Relaxed structures from a DFT study of these cases:
- N on Si's site with added H near the interface of HfO2/SiO2 on Si0.75Ge0.25(001) strained to Si
- N on Si's site near the interface of HfO2/SiO2 on Si0.75Ge0.25(001) strained to Si

They can include metastable forms and reference structures, such as a clean host or a free molecule. Learned potentials proposed many of the starting structures, and made any amorphous part.

A periodic cell (Ge22H5Hf33NO130Si99, charge -1, net moment 1 μB), relaxed in r2SCAN:
290
Lattice="10.8885 0 0 0 10.8885 0 1.0626 -0.3853 38.1647" pbc="T T T"
O 2.848 2.758 0.051
O 8.32 8.121 0.104
Si 4.051 3.859 0.218
Si 9.479 9.264 0.199
Si 1.603 1.742 0.325
Si 2.004 7.053 0.293
Si 4.079 9.378 0.27
Si 7.211 6.973 0.402
Si 7.509 1.794 0.481
Si 9.151 3.561 0.478
Ge 2.84 0.048 1.531
Si 0.251 8.134 1.491
Si 8.518 0.042 1.629
Si 5.683 2.768 1.59
Si 3.074 5.499 1.632
Ge 5.596 8.175 1.626
Ge 8.312 5.379 1.725
Ge 0.076 2.748 1.76
Si 4.31 1.372 2.925
Ge 1.567 4.203 2.994
Si 9.819 6.781 2.951
Si 1.531 9.513 2.959
Ge 7.03 9.604 2.966
Si 6.921 4.074 3.119
Si 4.343 6.796 3.102
Si 9.775 1.281 3.165
Ge 2.949 2.729 4.346
Ge 8.416 8.149 4.338
Si 5.628 0.04 4.363
Si 8.351 2.699 4.415
Si 0.211 5.502 4.428
Si 2.919 8.19 4.36
Si 5.657 5.453 4.498
Si 0.27 10.831 4.457
Si 4.294 9.549 5.745
Si 1.604 1.358 5.781
Si 6.997 1.351 5.757
Si 4.266 4.098 5.785
Si 9.736 4.087 5.76
Si 1.576 6.845 5.754
Si 7.051 6.808 5.796
Si 9.761 9.503 5.766
Ge 8.387 -0.019 7.139
Si 0.225 2.726 7.122
Ge 5.624 2.706 7.136
Si 5.665 8.179 7.115
Si 2.972 0.033 7.152
Ge 2.911 5.476 7.168
Si 8.418 5.465 7.157
Ge 11.083 8.137 7.177
Si 9.797 1.353 8.506
Si 1.531 4.091 8.537
Ge 7.015 4.109 8.525
Si 4.327 6.841 8.524
Si 7.032 9.471 8.521
Ge 1.587 9.56 8.547
Si 4.303 1.353 8.569
Si 9.733 6.78 8.601
Si 5.706 -0.046 9.853
Si 11.086 0.004 9.941
Ge 8.41 2.68 9.89
Si 2.942 2.779 9.876
Si 5.646 5.488 9.903
Si 11.085 5.424 9.967
Si 8.37 8.149 9.959
Ge 2.98 8.181 9.973
Si 7.041 1.273 11.239
Si 1.628 1.377 11.187
Si 4.234 4.208 11.231
Si 9.677 4.085 11.303
Si 1.552 6.812 11.327
Si 7.002 6.773 11.31
Si 4.398 9.579 11.301
Si 9.694 9.55 11.355
H 6.095 2.214 11.892
Ge 11.068 2.642 12.544
Ge 3.184 0.259 12.604
Si 2.972 5.534 12.705
Ge 5.692 8.166 12.735
Si 11.098 8.195 12.701
Si 8.311 -0.005 12.795
Ge 8.175 5.277 12.761
Si 1.722 9.666 13.845
Ge 1.572 4.058 13.885
N 5.72 2.632 14.05
Si 9.686 6.771 14.038
Si 9.754 1.327 14.07
Si 4.237 6.907 14.185
Ge 7.02 9.513 14.339
Si 4.528 1.524 14.353
Si 6.773 3.857 14.426
Si 10.916 5.199 15.228
Si 0.562 0.195 15.279
Si 2.653 2.519 15.277
Si 8.72 2.957 15.398
Si 3.264 8.772 15.357
Si 5.813 5.744 15.492
Si 5.069 10.386 15.485
Si 8.242 7.809 15.599
O 1.558 1.4 15.772
O 9.852 4.083 15.859
O 7.054 6.736 15.899
H 0.79 5.844 16.322
O 2.991 3.395 16.614
O 11.188 10.241 16.679
O 8.287 2.136 16.766
O 2.453 8.622 16.825
O 5.062 5.501 16.94
H 5.4 10.597 16.929
O 8.888 8.076 17.107
Si 1.262 9.362 17.657
O 6.488 3.588 17.991
Si 7.86 2.74 18.194
Si 2.58 3.407 18.162
O 10.024 5.928 18.18
O 1.058 3.995 18.326
Si 5.308 4.666 18.282
Si 9.767 7.518 18.35
O 11.192 8.28 18.397
O 2.675 1.913 18.757
O 9.199 3.508 18.751
O 3.842 4.203 18.845
Si 10.487 4.522 18.846
O 1.951 10.268 18.823
O 7.387 1.577 19.198
O 5.961 5.556 19.477
Si 2.053 0.754 19.668
O 8.98 7.749 19.794
O 11.441 1.273 20.051
O 6.643 10.095 20.158
Si 7.509 0.569 20.431
O 10.711 4.8 20.421
O 9.105 0.27 20.596
O 2.905 0.565 21.034
Si 6.364 5.18 20.991
Si 10.375 1.034 21.21
O 7.804 4.533 21.304
Si 9.173 7.99 21.385
Hf 5.978 8.803 21.464
O 5.262 4.146 21.619
O 6.348 6.658 21.69
O 7.072 1.206 21.844
O 3.23 5.755 21.831
O 10.336 8.956 21.763
Hf 9.7 4.465 22
O 10.02 2.417 22.065
O 4.13 8.23 22.067
O 7.827 8.568 22.215
O 2.823 3.138 22.334
O 9.302 6.587 22.257
O 1.528 7.696 22.316
Si 3.862 4.36 22.358
O 11.026 0.279 22.496
Si 2.991 7.181 22.538
O 5.373 10.271 22.744
Hf 3.125 1.025 22.936
O 11.273 4.813 23.325
Hf 0.67 9.232 23.287
Hf 7.559 6.629 23.494
O 2.563 9.953 23.457
Hf 6.557 0.838 23.712
O 4.879 1.947 23.751
O 1.574 1.803 23.901
O 3.815 4.593 24.018
O 6.449 5 23.99
Hf 10.416 1.534 24.112
O 8.84 4.864 24.13
O 8.392 1.979 24.182
O 3.32 7.198 24.214
O 5.857 7.604 24.22
Hf 1.824 3.818 24.34
Hf 4.419 9.182 24.286
O 11.442 7.825 24.826
Hf 10.409 6.032 24.898
O 10.611 10.595 24.895
O 8.704 7.449 24.955
Hf 5.019 5.913 25.149
O 6.202 10.131 25.061
O 3.701 0.322 25.23
Hf 7.485 3.601 25.176
O 10.98 3.059 25.424
O 1.356 5.472 25.64
O 6.56 1.66 25.717
Hf 4.52 2.187 25.881
O 2.697 3 26.067
O 5.567 3.999 26.099
Hf 2.136 7.308 26.172
O 3.696 8.76 26.195
O 6.679 6.259 26.492
O 3.738 6.012 26.673
O 8.582 9.761 26.691
O 9.767 5.987 26.774
Hf 6.796 -0.257 26.923
Hf 8.275 7.575 26.947
Hf 10.502 10.409 26.948
O 1.436 0.762 27.01
O 1.26 9.108 27.032
O 7.977 3.746 27.071
Hf 3.002 10.461 27.066
O 9.906 1.44 27.199
Hf 0.919 2.702 27.318
O 4.673 0.878 27.518
O 6.473 8.801 27.718
Hf 6.489 4.901 28.055
O 1.927 6.894 28.235
O 9.951 7.934 28.186
O 7.25 1.119 28.356
O 10.372 3.902 28.362
Hf 8.859 2.484 28.539
O 2.22 3.78 28.48
O 4.884 3.655 28.62
Hf 3.357 5.46 28.654
O 8.001 6.157 28.714
Hf 9.934 5.842 28.912
O 5.203 6.374 29.011
O 2.751 9.708 29.03
O 10.6 10.322 29.034
Hf 0.812 8.498 29.138
Hf 5.58 1.868 29.363
O 0.908 1.853 29.505
Hf 5.746 8.311 29.549
O 7.28 3.455 29.564
O 5.394 10.468 29.82
O 3.711 1.491 30.054
O 11.05 6.92 30.272
O 9.263 1.869 30.432
Hf 2.341 2.954 30.357
O 2.888 5.096 30.541
O 7.364 8.184 30.523
Hf 10.882 0.476 30.743
Hf 3.591 10.347 30.68
O 9.518 4.653 30.891
O 4.383 8.452 31.045
O 0.896 9.345 31.046
O 5.831 2.49 31.393
Hf 7.91 3.228 31.554
O 1.929 0.838 31.756
O 1.034 3.669 31.806
Si 10.556 4.485 32.109
Si 7.691 8.386 32.092
O 3.481 3.36 32.228
O 7.053 4.916 32.22
Hf 11.145 7.85 32.301
O 9.86 0.077 32.43
O 2.372 7.193 32.414
O 9.152 7.824 32.357
O 7.442 9.934 32.458
Hf 2.492 5.165 32.617
Si 4.813 2.582 32.669
O 7.782 1.685 32.778
O 11.214 5.793 32.778
O 6.479 7.574 32.908
O 3.192 9.818 32.854
O 4.245 1.094 33.029
Si 8.386 0.227 33.073
Si 2.73 0.456 33.145
O 4.705 5.925 33.092
Hf 4.033 7.931 33.118
O 9.731 3.566 33.203
Si 6.355 5.92 33.241
O 5.428 3.301 33.996
O 11.179 8.707 34.085
O 1.906 0.761 34.46
O 2.423 5.17 34.575
O 7.168 5.819 34.65
O 8.239 0.041 34.693
Si 9.959 3.413 34.869
O 3.394 7.584 34.968
O 11.489 2.865 35.192
O 8.765 2.483 35.398
O 9.62 4.894 35.402
O 9.241 7.45 35.38
O 3.47 2.527 35.46
Si 5.098 2.781 35.528
Si 10.739 8.12 35.518
Si 1.939 1.946 35.581
Si 8.472 6.042 35.611
Si 2.42 6.42 35.6
Si 7.786 1.215 35.709
O 6.173 1.543 35.656
O 11.798 6.949 35.864
O 5.437 3.782 36.767
O 10.808 9.195 36.759
O 1.85 1.256 37.039
O 2.831 5.848 37.063
O 7.862 5.965 37.108
O 8.119 0.747 37.204
H 5.792 9.56 37.223
H 10.706 3.606 37.319
O 4.029 7.893 37.951

A periodic cell (Ge22H5Hf33NO130Si99, charge -2), relaxed in r2SCAN:
290
Lattice="10.8885 0 0 0 10.8885 0 1.0626 -0.3853 38.1647" pbc="T T T"
O 2.786 2.764 0.046
O 8.259 8.13 0.098
Si 3.994 3.857 0.236
Si 9.426 9.264 0.215
Si 1.546 1.743 0.335
Si 1.944 7.05 0.314
Si 4.011 9.381 0.296
Si 7.156 6.978 0.411
Si 7.444 1.794 0.506
Si 9.082 3.561 0.503
Si 0.184 8.127 1.516
Ge 2.769 0.05 1.555
Si 8.453 0.038 1.648
Si 5.61 2.767 1.612
Ge 5.533 8.17 1.639
Ge 8.245 5.385 1.746
Si 3.009 5.494 1.654
Ge 10.903 2.745 1.771
Si 4.223 1.379 2.953
Ge 1.496 4.201 3.019
Si 9.746 6.784 2.984
Si 1.457 9.515 2.985
Ge 6.958 9.603 2.988
Si 6.847 4.081 3.137
Si 4.276 6.797 3.124
Si 9.706 1.285 3.184
Si 5.549 0.048 4.376
Ge 2.854 2.721 4.392
Si 8.275 2.703 4.433
Ge 8.335 8.147 4.377
Si 2.85 8.192 4.383
Si 0.134 5.496 4.455
Si 5.581 5.452 4.527
Si 0.189 10.832 4.488
Si 1.489 1.36 5.845
Si 6.912 1.359 5.774
Si 4.194 4.085 5.811
Si 9.65 4.085 5.792
Si 1.506 6.841 5.772
Si 6.969 6.808 5.842
Si 9.674 9.512 5.802
Si 4.218 9.565 5.764
Si 5.577 8.196 7.145
Si 2.903 0.048 7.182
Ge 8.285 -0.007 7.171
Ge 5.562 2.71 7.178
Si 10.967 2.715 7.202
Ge 2.827 5.454 7.182
Si 8.335 5.451 7.202
Ge 11.007 8.136 7.19
Si 4.255 6.822 8.517
Si 4.222 1.373 8.614
Si 9.584 1.38 8.625
Si 1.451 4.064 8.559
Ge 6.925 4.121 8.602
Si 9.663 6.781 8.621
Si 6.943 9.493 8.571
Ge 1.502 9.573 8.553
Si 5.601 -0.037 9.925
Si 10.976 0.014 9.927
Si 2.919 2.846 9.917
Si 5.518 5.484 9.942
Ge 2.867 8.121 9.938
Si 11.009 5.403 9.974
Si 8.305 8.16 9.977
Ge 8.136 2.647 10.124
Si 1.528 1.401 11.116
Si 9.606 4.082 11.334
Si 1.503 6.755 11.343
Si 6.935 6.779 11.305
Si 4.294 9.481 11.263
Si 4.358 4.06 11.356
Si 9.679 9.518 11.37
Si 6.793 1.139 11.579
Ge 2.883 0.034 12.468
Ge 11.059 2.672 12.552
Si 3.025 5.514 12.616
Si 11.046 8.123 12.695
Si 8.381 -0.037 12.841
N 5.705 1.702 12.804
Ge 8.241 5.418 12.775
Ge 5.669 8.179 12.753
H 6.093 2.586 13.231
Ge 1.633 4.077 13.845
Si 4.432 1.169 13.861
Si 1.62 9.518 13.865
Si 9.796 1.37 14.112
Si 9.706 6.782 14.1
Si 4.262 6.84 14.175
Si 6.971 4.107 14.345
Ge 7.069 9.512 14.355
Si 2.852 2.498 15.074
Si 11.009 5.204 15.234
Si 0.645 0.198 15.262
Si 3.274 8.697 15.317
Si 8.779 3.071 15.387
Si 5.039 10.345 15.368
Si 5.928 5.808 15.507
O 1.837 1.29 15.556
Si 8.264 7.851 15.65
O 10.02 4.056 15.933
O 6.976 6.948 16.069
H 0.908 5.896 16.285
O 3.172 3.244 16.51
O 8.289 2.207 16.718
O 11.323 10.355 16.743
H 5.204 -0.053 16.771
O 2.507 8.614 16.82
O 5.125 5.445 16.906
O 8.984 8.111 17.13
Si 1.353 9.38 17.669
Si 2.669 3.337 18.034
O 6.551 3.587 18.088
Si 7.93 2.744 18.18
O 1.149 3.951 18.206
O 10.134 5.93 18.173
Si 5.349 4.654 18.267
Si 9.863 7.519 18.347
O 11.272 8.303 18.406
O 2.729 1.863 18.687
O 9.286 3.493 18.727
O 3.877 4.159 18.777
Si 10.592 4.489 18.772
O 2.061 10.22 18.877
O 7.504 1.538 19.16
O 5.94 5.578 19.477
Si 2.134 0.742 19.653
O 9.069 7.727 19.798
O 0.628 1.26 20.036
O 6.72 10.08 20.146
Si 7.587 0.556 20.413
O 10.823 4.735 20.365
O 9.179 0.249 20.611
O 2.99 0.603 21.025
Si 6.405 5.176 20.965
Si 10.452 1.028 21.195
O 7.861 4.545 21.258
Si 9.235 7.978 21.383
Hf 6.036 8.788 21.44
O 5.317 4.136 21.618
O 6.393 6.644 21.688
O 7.128 1.204 21.818
O 3.287 5.754 21.829
O 10.377 8.96 21.789
Hf 9.775 4.467 21.933
O 10.078 2.411 22.048
O 4.185 8.229 22.064
O 7.879 8.542 22.202
O 2.863 3.147 22.334
O 9.371 6.572 22.252
O 1.581 7.697 22.309
Si 3.915 4.357 22.354
O 11.116 0.287 22.484
Si 3.044 7.181 22.53
O 5.456 10.248 22.728
Hf 3.165 1.036 22.931
O 11.312 4.805 23.303
Hf 0.729 9.237 23.286
O 2.626 9.956 23.442
Hf 7.605 6.608 23.475
Hf 6.61 0.838 23.686
O 4.928 1.939 23.728
O 1.619 1.815 23.907
O 3.865 4.587 24.016
O 6.488 4.99 23.991
Hf 10.462 1.543 24.091
O 8.88 4.856 24.118
O 8.437 1.975 24.169
O 3.367 7.195 24.208
O 5.907 7.594 24.215
Hf 1.868 3.825 24.332
Hf 4.475 9.179 24.271
O 11.482 7.828 24.818
Hf 10.444 6.03 24.878
O 8.74 7.444 24.94
O 10.654 10.606 24.883
Hf 5.061 5.915 25.148
O 6.236 10.137 25.055
O 3.736 0.333 25.225
Hf 7.53 3.598 25.169
O 11.013 3.065 25.415
O 1.392 5.478 25.622
O 6.599 1.664 25.701
Hf 4.555 2.191 25.861
O 2.732 3.01 26.067
O 5.608 4.004 26.105
Hf 2.173 7.313 26.166
O 3.731 8.765 26.182
O 6.71 6.271 26.493
O 3.772 6.015 26.669
O 8.618 9.764 26.677
O 9.804 5.993 26.759
Hf 6.832 -0.246 26.912
Hf 8.311 7.579 26.932
Hf 10.537 10.417 26.936
O 1.47 0.769 27.007
O 1.294 9.116 27.025
O 8.011 3.752 27.068
Hf 3.041 10.469 27.054
O 9.936 1.446 27.196
Hf 0.949 2.707 27.307
O 4.711 0.896 27.512
O 6.507 8.816 27.718
Hf 6.518 4.907 28.049
O 1.955 6.899 28.227
O 9.984 7.939 28.174
O 7.277 1.128 28.353
O 10.401 3.908 28.356
Hf 8.887 2.49 28.535
O 2.242 3.786 28.477
O 4.903 3.683 28.631
Hf 3.39 5.461 28.652
O 8.035 6.162 28.704
Hf 9.966 5.849 28.9
O 5.23 6.389 29.007
O 2.779 9.716 29.027
O 10.626 10.327 29.024
Hf 0.84 8.505 29.133
Hf 5.599 1.877 29.354
O 0.922 1.86 29.502
Hf 5.76 8.327 29.54
O 7.3 3.459 29.558
O 5.415 10.489 29.823
O 3.725 1.506 30.043
O 11.073 6.928 30.267
O 9.281 1.875 30.431
Hf 2.351 2.964 30.354
O 2.897 5.109 30.536
O 7.374 8.192 30.518
Hf 10.896 0.481 30.738
Hf 3.61 10.363 30.678
O 9.531 4.66 30.884
O 4.401 8.47 31.046
O 0.907 9.352 31.044
O 5.84 2.503 31.392
Hf 7.922 3.236 31.55
O 1.94 0.847 31.747
O 1.042 3.678 31.805
Si 10.563 4.494 32.108
Si 7.7 8.388 32.089
O 3.488 3.371 32.221
O 7.056 4.922 32.214
O 9.16 7.823 32.346
Hf 11.153 7.862 32.303
O 9.87 0.082 32.427
O 2.378 7.206 32.412
O 7.455 9.937 32.458
Hf 2.499 5.175 32.615
Si 4.82 2.594 32.667
O 7.791 1.688 32.765
O 11.222 5.804 32.774
O 6.487 7.579 32.904
O 3.196 9.828 32.855
O 4.249 1.104 33.021
Si 8.396 0.233 33.073
Si 2.733 0.467 33.142
O 4.706 5.935 33.081
Hf 4.036 7.942 33.121
O 9.73 3.579 33.199
Si 6.356 5.925 33.235
O 5.417 3.313 34.001
O 11.16 8.72 34.086
O 1.895 0.77 34.448
O 2.426 5.18 34.571
O 7.158 5.82 34.646
O 8.237 0.053 34.692
Si 9.947 3.422 34.871
O 3.394 7.587 34.967
O 11.477 2.874 35.187
O 8.749 2.493 35.387
O 9.607 4.903 35.401
O 9.225 7.454 35.375
O 3.454 2.526 35.452
Si 5.08 2.786 35.533
Si 10.721 8.128 35.521
O 6.159 1.549 35.642
Si 1.922 1.947 35.581
Si 8.456 6.047 35.617
Si 2.411 6.428 35.604
Si 7.772 1.224 35.71
O 11.787 6.956 35.843
O 5.404 3.776 36.781
O 10.78 9.189 36.771
O 1.815 1.254 37.032
O 2.798 5.851 37.068
O 7.832 5.966 37.105
O 8.091 0.761 37.206
H 5.719 9.565 37.245
H 10.62 3.588 37.33
O 3.958 7.899 37.97
